Relaxed structures from a DFT study of one impact of a neutral 25 eV Ar atom on fluorinated monoclinic HfO2(-111), with 18.3 F per nm²; incident along the normal, aimed at a point 0.1 Å from the highest Hf atom, on a line that passes 0.54 Å from F 1.8 Å above the top and 0.10 Å from Hf at the top

They can include metastable forms, forms that only their symmetry keeps from distorting, and reference structures, such as a clean host or a free molecule. Many lattices were held, and may come from another functional. Learned potentials proposed many of the starting structures, and made any amorphous part.

A slab after an impact (48 F, 36 Hf and 48 O atoms), relaxed in r2SCAN with the first 45 atoms held:
132
Lattice="11.8704 0 0 -4.9449 11.0328 0 0 0 24.8" pbc="T T F"
F 9.338 1.95 2.002
F 3.736 5.632 2
F -1.868 9.308 2
F 6.496 1.331 2.55
F 0.893 5.012 2.549
F 7.156 8.689 2.55
F 2.478 2.905 2.79
F 8.741 6.584 2.793
F 3.136 10.257 2.793
F -0.059 2.375 2.91
F 6.208 6.051 2.912
F 0.603 9.726 2.913
F 7.902 3.656 3.112
F 2.297 7.333 3.113
F -3.308 11.009 3.113
F 10.588 0.273 3.436
F 4.982 3.952 3.436
F -0.624 7.63 3.437
O 4.238 0.622 3.831
Hf 9.644 2.478 3.787
O -1.368 4.301 3.831
Hf 4.039 6.155 3.787
O 4.898 7.978 3.832
Hf -1.566 9.832 3.787
Hf 6.326 0.195 4.047
Hf 0.721 3.875 4.045
Hf 6.986 7.552 4.046
Hf 3.796 2.488 4.232
Hf -1.809 6.166 4.234
Hf 4.457 9.844 4.234
F 8.348 0.873 4.5
F 2.743 4.551 4.499
F -2.862 8.229 4.502
Hf 0.484 0.349 4.714
Hf 6.749 4.027 4.713
Hf 1.144 7.705 4.713
F 1.806 2.053 4.871
O 5.873 2.157 4.941
F 8.072 5.729 4.874
O 0.267 5.835 4.941
F 2.467 9.407 4.875
O 6.533 9.512 4.942
O -0.677 2.062 5.205
O 5.588 5.74 5.205
O -0.017 9.419 5.206
O 8.455 3.181 5.411
O 2.901 6.916 5.459
O -2.702 10.58 5.468
O 3.791 2.909 6.175
O -1.765 6.66 6.199
O 4.48 10.292 6.171
O 6.603 0.155 6.445
O 1.029 3.89 6.477
O 7.259 7.516 6.471
O 0.226 0.287 6.806
O 6.478 3.976 6.804
O 0.9 7.615 6.847
O -1.476 4.114 6.948
Hf 5.508 1.957 7.06
Hf 6.184 9.335 7.086
Hf -0.129 5.624 7.158
O 4.234 0.402 7.257
Hf -0.327 2.326 7.26
Hf 5.996 6.006 7.317
O 4.888 7.795 7.316
Hf 0.403 9.658 7.315
Hf 8.498 3.496 7.431
O 9.635 1.723 7.496
O 4.032 5.366 7.518
Hf 2.946 7.16 7.508
Hf -2.653 10.803 7.515
O -1.518 9.038 7.624
Hf 8.351 0.176 7.703
Hf 2.745 3.811 7.725
Hf -2.829 7.472 7.767
O 1.67 1.881 8.091
O 7.252 1.92 8.135
O 8.059 5.545 8.051
O 2.493 9.256 8.057
O -3.91 9.23 8.163
O 1.691 5.634 8.385
O 4.453 2.85 8.634
O -1.148 6.494 8.746
O 5.13 10.274 8.652
F -0.096 3.871 8.872
O 6.049 6.214 9.388
O 0.481 9.888 9.406
O -0.567 1.693 9.546
O 9.03 3.709 9.497
O 2.905 0.226 9.571
O 3.302 7.374 9.643
O 2.412 3.607 9.898
O 8.074 0.158 9.992
F 6.476 3.652 9.988
F -4.446 10.75 10.011
Hf 1.582 1.642 10.122
O -3.229 7.279 10.099
Hf 2.285 9.19 10.134
Hf 7.757 5.373 10.157
F 0.869 7.425 10.327
F 5.617 1.242 10.424
F 6.331 8.514 10.429
Hf 10.238 0.013 10.477
Hf -1.255 3.318 10.592
Hf 4.477 3.277 10.567
Hf 2.143 5.63 10.664
F 0.039 5.102 10.816
Hf -1.173 6.992 10.766
O 4.163 5.179 10.932
Hf -0.684 10.666 11.027
Hf 4.922 7.084 11.098
O -1.648 8.915 11.052
Hf -3.716 9.118 11.23
F 4.141 9.292 11.205
Hf 7.493 1.895 11.257
O 9.576 1.752 11.385
F 3.283 1.874 11.447
F -2.232 5.319 11.392
F 0.46 2.554 11.637
F 1.186 9.679 11.743
F 8.026 3.744 11.833
F 6.682 5.991 11.756
F 2.871 7.127 11.95
F -2.919 10.892 11.902
F 6.378 10.373 12.041
F 5.707 2.853 12.153
F 1.96 4.734 12.339
F -0.507 6.951 12.562
F 4.51 0.171 12.827
F 7.415 0.851 12.789
F 8.061 8.19 12.836
F 5.242 7.627 12.88
